Relaxed point defects in ZnPt2Li (Fm-3m)

Each is one defect in a periodic cell, named by the atoms that it adds and removes. Nearby atoms may have rearranged, and its site needn't be the most stable one. Unless it was free, the lattice is the bulk crystal's, which may come from another functional.

One Li vacancy (Li15Pt32Zn16), relaxed in r2SCAN:
63
Lattice="-5.977 5.977 -5.977 5.977 5.977 -5.977 5.977 -5.977 -5.977" pbc="T T T"
Pt 4.485 4.485 -16.436
Pt 7.469 1.495 -13.446
Pt 4.485 4.485 -13.449
Pt 7.469 4.482 -13.446
Pt 1.495 7.469 -13.446
Pt 4.482 7.469 -13.446
Zn 2.989 2.989 -11.961
Li 2.989 0.01 -11.944
Li 0.01 2.989 -11.944
Li 5.967 2.989 -11.944
Li 2.989 5.967 -11.944
Pt 7.469 -1.492 -10.459
Pt 7.472 1.492 -10.462
Pt 10.459 1.492 -10.462
Pt -1.492 7.469 -10.459
Pt 1.492 7.472 -10.462
Pt 1.492 10.459 -10.462
Pt 1.521 1.521 -10.433
Pt 4.456 1.521 -10.433
Pt 1.521 4.456 -10.433
Pt 4.456 4.456 -10.433
Li 0.01 0.01 -8.966
Zn 2.989 -0.007 -8.966
Li 5.967 0.01 -8.966
Zn 8.966 0 -8.966
Zn -0.007 2.989 -8.966
Zn 5.984 2.989 -8.966
Li 0.01 5.967 -8.966
Zn 2.989 5.984 -8.966
Li 5.967 5.967 -8.966
Zn 0 8.966 -8.966
Pt 4.485 -4.482 -7.469
Pt 4.485 -1.495 -7.469
Pt 7.469 -1.492 -7.472
Pt 1.521 1.521 -7.498
Pt 4.456 1.521 -7.498
Pt -4.482 4.485 -7.469
Pt -1.495 4.485 -7.469
Pt 1.521 4.456 -7.498
Pt 4.456 4.456 -7.498
Pt -1.492 7.469 -7.472
Zn 2.989 -2.989 -5.977
Zn 0 0 -5.977
Li 2.989 0.01 -5.987
Zn 5.977 0 -5.977
Zn -2.989 2.989 -5.977
Li 0.01 2.989 -5.987
Zn 2.989 2.989 -5.97
Li 5.967 2.989 -5.987
Zn 0 5.977 -5.977
Li 2.989 5.967 -5.987
Pt 1.495 -1.492 -4.485
Pt 4.482 -1.492 -4.485
Pt -1.492 1.495 -4.485
Pt 1.492 1.492 -4.482
Pt -1.492 4.482 -4.485
Li 2.989 -2.989 -2.989
Zn 2.989 0 -2.989
Li -2.989 2.989 -2.989
Zn 0 2.989 -2.989
Li 2.989 2.989 -2.989
Pt 1.492 1.492 -1.495
Zn 0 0 0

One Pt vacancy (Li16Pt31Zn16), relaxed in r2SCAN:
63
Lattice="-5.977 5.977 -5.977 5.977 5.977 -5.977 5.977 -5.977 -5.977" pbc="T T T"
Pt 4.516 4.516 -16.436
Li 3.003 3.003 -14.954
Zn 5.961 2.976 -14.927
Zn 2.976 5.961 -14.927
Pt 4.45 1.494 -13.415
Pt 1.494 4.45 -13.415
Pt 4.482 4.482 -13.448
Li 5.989 3.003 -11.968
Li 3.003 5.989 -11.968
Zn 0.059 0.059 -11.895
Li 2.914 0.075 -11.879
Li 0.075 2.914 -11.879
Zn 2.93 2.93 -11.895
Zn 5.961 5.961 -11.942
Pt 4.45 -1.461 -10.46
Pt 4.521 1.494 -10.46
Pt 7.471 1.494 -10.46
Pt 10.421 1.494 -10.46
Pt -1.461 4.45 -10.46
Pt 4.45 4.45 -10.459
Pt 1.494 4.521 -10.46
Pt 1.494 7.471 -10.46
Pt 1.494 10.421 -10.46
Li 3.003 -3 -8.951
Zn 5.961 -2.973 -8.978
Li 5.989 -0.014 -8.951
Li 0.075 0.075 -9.04
Zn 2.93 0.059 -9.024
Zn 0.059 2.93 -9.024
Li 2.914 2.914 -9.04
Li -3 3.003 -8.951
Zn -2.973 5.961 -8.978
Li -0.014 5.989 -8.951
Li 5.963 5.963 -8.977
Zn 5.989 3.004 -8.95
Zn 3.004 5.989 -8.95
Pt 1.494 -1.461 -7.504
Pt 4.482 -1.493 -7.472
Pt -1.461 1.494 -7.504
Pt 4.45 1.495 -7.504
Pt 7.471 1.494 -7.471
Pt 1.495 4.45 -7.504
Pt -1.493 4.482 -7.472
Pt 4.484 4.484 -7.471
Pt 1.494 7.471 -7.471
Pt 4.516 -4.482 -7.438
Pt 1.494 1.494 -7.433
Pt -4.482 4.516 -7.438
Zn 2.976 -2.973 -5.993
Li 3.003 -0.014 -5.965
Zn 5.961 0.012 -5.993
Zn -2.973 2.976 -5.993
Li -0.014 3.003 -5.965
Zn 3.004 3.004 -5.965
Li 5.963 2.977 -5.991
Zn 0.012 5.961 -5.993
Li 2.977 5.963 -5.991
Pt 1.494 -1.494 -4.483
Pt -1.494 1.494 -4.483
Pt 1.494 1.494 -4.483
Pt 4.483 1.494 -4.483
Pt 1.494 4.483 -4.483
Pt 1.494 1.494 -1.533

One Zn vacancy (Li16Pt32Zn15), relaxed in r2SCAN:
63
Lattice="-5.977 5.977 -5.977 5.977 5.977 -5.977 5.977 -5.977 -5.977" pbc="T T T"
Pt 4.477 4.477 -13.444
Zn 2.964 2.964 -11.954
Li 5.977 2.989 -11.954
Li 2.989 5.977 -11.954
Pt 1.434 1.434 -10.52
Pt 4.487 1.5 -10.454
Pt 7.467 1.5 -10.454
Pt 1.5 4.487 -10.454
Pt 4.477 4.477 -10.464
Pt 1.5 7.467 -10.454
Zn 2.964 0 -8.99
Li 5.977 0 -8.966
Zn 8.99 0 -8.99
Zn 0 2.964 -8.99
Li 2.989 2.989 -8.966
Li 0 5.977 -8.966
Zn 0 8.99 -8.99
Li 0 0 -8.94
Zn 5.977 3.013 -8.941
Zn 3.013 5.977 -8.941
Pt 1.5 -1.5 -7.467
Pt 4.477 -1.49 -7.477
Pt 7.477 -1.49 -7.477
Pt -1.5 1.5 -7.467
Pt 1.5 1.5 -7.467
Pt 4.477 1.49 -7.477
Pt 7.477 1.49 -7.477
Pt -1.49 4.477 -7.477
Pt 1.49 4.477 -7.477
Pt -1.49 7.477 -7.477
Pt 1.49 7.477 -7.477
Pt 4.543 4.543 -7.411
Zn 3.013 -3.013 -5.977
Li 5.977 -2.963 -5.977
Zn 0 0 -5.977
Li 2.989 0 -5.977
Zn 5.977 0 -5.977
Zn -3.013 3.013 -5.977
Li 0 2.989 -5.977
Zn 3.013 3.013 -5.977
Li 5.977 2.963 -5.977
Li -2.963 5.977 -5.977
Zn 0 5.977 -5.977
Li 2.963 5.977 -5.977
Pt 4.543 -4.543 -4.543
Pt 1.5 -1.5 -4.487
Pt 4.477 -1.49 -4.477
Pt -1.5 1.5 -4.487
Pt 1.5 1.5 -4.487
Pt 4.477 1.49 -4.477
Pt -4.543 4.543 -4.543
Pt -1.49 4.477 -4.477
Pt 1.49 4.477 -4.477
Pt 4.543 4.543 -4.543
Li 2.989 -2.989 -2.989
Li 0 0 -3.014
Zn 2.964 0 -2.964
Li -2.989 2.989 -2.989
Zn 0 2.964 -2.964
Li 2.989 2.989 -2.989
Pt 1.434 -1.434 -1.434
Pt -1.434 1.434 -1.434
Pt 1.434 1.434 -1.434
